Relaxed surfaces of Ca6Bi3O (Cc)

Miller indices refer to the conventional cell with roughly a = 12.2 Å, b = 15.0 Å, c = 7.2 Å, beta = 92.0°. A slab's termination, or an adsorbate's site, needn't be the most stable one. Unless it was free, the lattice is the bulk crystal's, which may come from another functional.

A (22-1) slab (18 Bi, 36 Ca and 6 O atoms, net moment 3.6 μB), relaxed in r2SCAN+rVV10 with the first 20 atoms held:
60
Lattice="9.6413 0 0 -2.3624 17.023 0 0 0 26.3531" pbc="T T F"
Ca -0.052 5.98 11.525
Ca 0.65 9.654 11.911
Ca 7.484 13.954 11.933
Ca 2.328 13.366 12.179
Ca 4.611 9.786 12.254
Bi 0.196 15.829 12.655
Bi -0.237 2.974 12.797
O 0.253 7.708 12.935
Ca 5.127 0.792 13.032
Bi 7.534 11.013 12.951
Bi 4.786 15.16 13.126
Ca 3.078 4.143 13.475
Ca 9.52 0.043 13.783
Bi 4.823 6.96 13.82
Ca 6.553 4.157 13.919
O 4.78 2.8 13.991
Ca 7.899 8.011 13.957
Bi 2.528 10.914 14.309
Ca 1.721 7.696 14.612
Ca 5.33 12.451 14.828
Ca 0.263 0.135 7.637
Ca 7.602 7.811 7.83
Ca 0.697 3.701 8.007
Ca 4.774 3.528 8.222
Ca 2.565 7.365 8.322
Bi 0.359 9.522 8.721
Bi 7.56 4.938 8.848
Bi 7.352 14.278 8.79
O 0.299 1.749 9.041
Bi 5.024 9.178 9.06
Ca 2.782 11.583 9.15
Ca 0.851 15.033 9.522
Bi 5.052 0.73 9.611
Ca 7.437 11.165 9.581
O 2.576 13.67 9.925
Ca 4.374 15.03 9.875
Ca 7.978 2.08 10.105
Bi 2.744 4.815 10.255
Ca 1.911 1.617 10.616
Ca 5.511 6.423 10.802
Ca -0.222 11.976 15.508
Ca 0.278 15.69 15.85
Ca 0.046 3 15.987
Ca 4.405 2.66 16.275
Ca 4.613 15.517 16.329
Bi 2.272 5.023 16.559
Bi -0.359 9.072 16.92
O 0.069 13.745 16.893
Bi 0.027 0.029 17.037
Ca 4.933 6.74 16.981
Bi 7.039 4.276 17.22
Ca 2.99 9.97 17.397
O 4.724 8.75 17.686
Bi 2.313 16.967 17.816
Ca -0.247 6.203 17.877
Ca -1.906 13.933 17.919
Ca 6.42 9.983 17.951
Bi 4.719 12.698 17.993
Ca 1.718 13.815 18.35
Ca 7.301 1.434 18.523

A (22-1) slab (18 Bi, 36 Ca and 6 O atoms, net moment 5.3 μB), relaxed in r2SCAN+rVV10 with the first 22 atoms held:
60
Lattice="9.6413 0 0 -2.3624 17.023 0 0 0 26.6782" pbc="T T F"
Ca -0.052 5.98 11.139
Ca 0.65 9.654 11.525
Ca 7.484 13.954 11.546
Ca 2.328 13.366 11.793
Ca 4.611 9.786 11.868
Bi 0.196 15.829 12.269
Bi -0.237 2.974 12.411
O 0.253 7.708 12.549
Ca 5.127 0.792 12.646
Bi 7.534 11.013 12.565
Bi 4.786 15.16 12.74
Ca 3.078 4.143 13.089
Ca 9.52 0.043 13.397
Bi 4.823 6.96 13.434
Ca 6.553 4.157 13.533
O 4.78 2.8 13.605
Ca 7.899 8.011 13.571
Bi 2.528 10.914 13.922
Ca 1.721 7.696 14.226
Ca 5.33 12.451 14.442
Ca -0.252 12.01 15.153
Ca 0.451 15.684 15.54
Ca 7.619 7.809 7.481
Ca 0.759 3.754 7.642
Ca 4.843 3.548 7.967
Ca 2.61 7.396 7.974
Bi 0.377 9.521 8.343
Bi 7.604 4.94 8.535
Bi 7.339 14.363 8.479
O 0.447 2.014 8.74
Bi 5.06 9.206 8.696
Ca 2.794 11.587 8.761
Ca 7.462 11.264 9.126
Ca 0.805 15.022 9.101
Bi 5.061 0.722 9.268
Ca 4.375 15.012 9.44
O 2.554 13.665 9.542
Ca 8.132 1.902 9.553
Bi 2.781 4.89 9.925
Ca 1.958 1.598 10.157
Ca 5.541 6.458 10.413
Ca -0.058 3.052 15.5
Ca 4.643 2.6 15.836
Ca 4.572 15.615 16.007
Bi 2.371 4.68 16.496
Ca 4.908 6.737 16.6
Bi -0.265 8.995 16.587
O 0.114 13.769 16.577
Bi 0.054 0.028 16.652
Bi 7.061 4.355 16.815
Ca 3.014 10.006 16.992
O 4.746 8.771 17.256
Ca 6.46 9.998 17.453
Bi 4.723 12.766 17.606
Ca -1.872 13.948 17.618
Bi 4.702 0.049 17.732
Ca -0.167 6.114 17.655
Ca 1.688 13.787 18.118
Ca 7.531 1.655 18.4
Ca 2.003 1.835 18.385

A (13-1) slab (18 Bi, 36 Ca and 6 O atoms, net moment 3.2 μB), relaxed in r2SCAN+rVV10 with the first 20 atoms held:
60
Lattice="12.2197 0 0 1.9165 13.7552 0 0 0 25.9863" pbc="T T F"
Ca 11.629 10.877 11.43
Ca 12.778 5.017 11.602
Ca 4.008 3.102 11.842
Ca 9.559 7.235 12.288
Ca 10.075 2.057 12.541
Bi 8.72 10.451 12.52
Bi 6.915 1.647 12.6
Ca 5.536 9.9 12.575
O 2.423 4.459 12.689
Bi 12.68 8.13 12.785
Bi 13.148 13.031 13.323
Ca 3.205 6.419 13.421
Ca 4.162 13.297 13.42
Bi 6.452 6.899 13.49
O 4.466 11.185 14.082
Ca 2.373 10.335 14.22
Ca 10.047 12.867 14.221
Ca 7.668 4.162 14.271
Bi 10.807 4.522 14.262
Ca 1.677 3.421 14.556
Ca 3.944 6.434 7.749
Ca 5.052 0.732 7.822
Ca 10.157 12.427 8.025
Bi 1.03 6.056 8.446
Ca 4.116 11.579 8.414
Ca 1.822 3.006 8.514
Bi 13.086 11.277 8.578
Bi 5.209 3.819 8.737
O 6.924 0.185 8.884
Ca 10.191 5.829 8.874
Bi 5.107 8.788 9.489
Ca 7.764 2.123 9.558
Bi 10.875 2.836 9.591
Ca 8.282 9.177 9.564
Ca 1.906 8.624 9.981
O 8.816 7.039 10.124
Ca 11.993 0.004 10.256
Bi 2.947 0.322 10.338
Ca 6.728 6.163 10.401
Ca 7.911 12.991 10.738
Ca 5.377 1.3 15.418
Ca 8.181 9.182 15.429
Ca 11.844 7.468 15.853
Ca 5.159 11.412 16.277
Bi 2.385 0.846 16.412
Ca 5.367 6.219 16.366
O 9.862 8.281 16.647
Ca 13.496 13.565 16.565
Bi 2.26 5.744 16.717
Bi 8.379 12.321 16.793
Ca 10.542 3.321 17.153
Bi 13.389 10.439 17.198
O 10.227 1.242 17.431
Bi 6.957 3.64 17.417
Ca 8.725 6.703 17.716
Ca 10.37 10.081 17.812
Ca 3.713 3.275 17.906
Ca 8.257 0.813 18.016
Bi 6.227 8.774 17.962
Ca 3.12 8.358 18.252

A (110) slab (12 Bi, 24 Ca and 4 O atoms, net moment 3.5 μB), relaxed in r2SCAN+rVV10 with the first 20 atoms held:
40
Lattice="7.2473 0 0 0.2652 9.6376 0 0 0 32.0537" pbc="T T F"
Ca 3.683 5.758 11.777
Bi 2.547 2.686 12.028
Ca 3.678 9.223 12.496
O 2.805 7.251 13.18
Ca 0.594 7.617 13.395
Bi 6.171 4.882 13.813
Ca 0.413 2.038 14.232
Ca 4.037 2.857 14.898
Bi 5.628 9.534 14.998
Ca 3.845 6.824 15.11
Ca 7.037 5.058 16.944
Bi 1.739 2.546 17.15
Ca 0.265 9.532 17.475
Ca 3.624 0.122 17.66
Bi 2.161 7.126 17.913
Ca 3.952 4.507 18.7
O 6.163 4.793 19.014
Ca 7.204 2.99 19.826
Bi 5.52 0.185 20.104
Ca 7.042 6.471 20.188
Ca 0.461 3.156 7.586
Bi 2.187 0.528 7.729
Ca 0.71 7.569 8.03
Ca 4.329 7.704 8.07
Bi 2.59 5.208 8.698
Ca 4.247 2.498 9.295
O 6.503 2.836 9.422
Ca 0.309 1.035 10.291
Bi 6.109 7.941 10.644
Ca 7.273 4.555 10.709
Ca 3.369 7.808 21.3
Bi 2.202 4.571 21.485
Ca 3.46 1.685 21.94
O 2.657 9.465 22.699
Ca 0.131 0.004 22.839
Bi 5.889 7.007 23.257
Ca 0.29 4.467 23.992
Ca 3.926 4.797 24.173
Bi 5.514 2.091 24.403
Ca 3.907 9.121 24.506

A (11-1) slab (12 Bi, 24 Ca and 4 O atoms, net moment 1.8 μB), relaxed in r2SCAN+rVV10 with the first 16 atoms held:
40
Lattice="9.6413 0 0 -2.1631 11.7028 0 0 0 26.7004" pbc="T T F"
Ca 5.127 1.026 11.363
Ca -0.052 6.416 11.727
Ca 9.52 0.065 11.811
Bi -0.237 3.156 11.891
Ca 3.078 4.022 12.928
O 4.78 2.583 12.953
Ca 0.65 9.734 13.35
Ca 6.553 3.882 13.35
O 0.253 7.556 13.644
Ca 4.611 9.741 13.718
Bi 4.823 6.549 14.219
Ca 7.899 7.489 14.709
Ca 0.006 2.063 14.845
Bi 7.534 10.654 14.793
Ca 4.491 1.426 14.875
Ca 1.721 6.969 15.216
Ca 0.581 5.223 7.736
O 0.33 3.202 8.115
Ca 4.907 4.938 8.097
Bi 5.03 1.932 8.318
Ca 8.02 2.907 8.979
Bi 7.589 6.274 8.963
Ca 7.617 9.334 8.977
Ca 1.961 2.375 9.229
Ca 2.544 9.2 9.191
Bi 2.663 6.064 9.953
Bi 0.272 10.86 10.378
Bi 5.049 10.238 10.56
Ca 5.445 7.097 11.174
Bi 2.335 3.58 16.148
Bi 2.571 10.145 16.094
Bi 7.024 2.787 16.461
Ca 4.926 5.139 17.089
Ca 5.295 11.421 17.227
Ca -0.326 10.436 17.324
Ca -0.211 4.279 17.746
Bi -0.266 7.325 17.857
O 4.748 6.855 18.401
Ca 2.987 8.027 18.509
Ca 6.449 8.024 18.852
